Relaxed structures: Fm-3m NaCl(100) on I-42m Ag2ZnSnS4(001)

2 cells of NaCl(100) on 1 of Ag2ZnSnS4(001), with [010] along [100]; the film is strained by −1.8% and −1.8% in the plane and +0.9% along its normal. The learned potential PET-MAD placed the film on the substrate, for up to three pairs of terminations. DFT then relaxed up to 6 Å on each side of the interface, with the rest of the substrate held and the rest of the film rigid, and the same atoms of each slab alone.

The interface (8 Ag, 14 Cl, 14 Na, 16 S, 4 Sn and 4 Zn atoms), relaxed in r2SCAN+rVV10:
60
Lattice="5.4507 0 0 0 5.4507 0 0 0 56" pbc="T T F"
Ag 2.716 0.005 7.332
S 1.13 1.625 7.743
S 4.308 3.839 7.739
Zn 2.724 2.728 9.13
Sn 5.448 0.004 9.189
S 4.025 1.396 10.579
S 1.421 4.066 10.578
Ag 2.725 0 12.22
Ag 0 2.725 12.22
S 1.328 1.328 13.859
S 4.122 4.122 13.859
Zn 0 0 15.258
Sn 2.725 2.725 15.258
S 4.122 1.328 16.657
S 1.328 4.122 16.657
Ag 2.725 0 18.296
Ag 0 2.725 18.296
S 1.397 1.397 19.935
S 4.054 4.054 19.935
Sn 0 0 21.334
Zn 2.725 2.725 21.334
S 4.054 1.397 22.732
S 1.397 4.054 22.732
Ag 2.725 0 24.372
Ag 0 2.725 24.372
S 1.301 1.34 26.01
S 4.142 4.105 26.011
Sn 2.721 2.723 27.403
Zn 5.447 5.448 27.435
S 3.876 1.104 28.816
S 1.567 4.343 28.814
Ag 0.001 2.72 29.464
Na 3.99 1.298 31.841
Cl 1.292 1.424 31.811
Cl 4.148 4.045 31.809
Na 1.449 4.173 31.838
Na 1.333 1.393 34.613
Cl 4.061 1.358 34.629
Cl 1.375 4.116 34.628
Na 4.103 4.081 34.609
Cl 1.354 1.375 37.421
Na 4.079 1.375 37.421
Na 1.354 4.101 37.421
Cl 4.079 4.101 37.421
Na 1.354 1.375 40.223
Cl 4.079 1.375 40.223
Cl 1.354 4.101 40.223
Na 4.079 4.101 40.223
Cl 1.354 1.375 43.024
Na 4.079 1.375 43.024
Na 1.354 4.101 43.024
Cl 4.079 4.101 43.024
Na 1.365 1.382 45.843
Cl 4.085 1.377 45.812
Cl 1.359 4.103 45.812
Na 4.091 4.107 45.843
Na 4.084 1.378 48.569
Na 1.359 4.103 48.569
Cl 1.359 1.377 48.681
Cl 4.084 4.102 48.681

The strained slab of Fm-3m NaCl(100) alone (14 Cl and 14 Na atoms), relaxed in r2SCAN+rVV10:
28
Lattice="5.4507 0 0 0 5.4507 0 0 0 30.24" pbc="T T F"
Cl 1.361 1.38 6.67
Cl 4.085 4.106 6.665
Na 4.085 1.382 6.783
Na 1.359 4.106 6.783
Na 1.358 1.378 9.495
Cl 4.084 1.379 9.53
Cl 1.357 4.103 9.529
Na 4.082 4.106 9.489
Cl 1.351 1.377 12.315
Na 4.076 1.377 12.315
Na 1.351 4.103 12.315
Cl 4.076 4.103 12.315
Na 1.351 1.377 15.117
Cl 4.076 1.377 15.117
Cl 1.351 4.103 15.117
Na 4.076 4.103 15.117
Cl 1.351 1.377 17.919
Na 4.076 1.377 17.919
Na 1.351 4.103 17.919
Cl 4.076 4.103 17.919
Na 1.362 1.384 20.737
Cl 4.082 1.379 20.706
Cl 1.356 4.104 20.706
Na 4.088 4.109 20.737
Na 4.081 1.38 23.463
Na 1.356 4.105 23.463
Cl 1.356 1.378 23.576
Cl 4.081 4.104 23.576
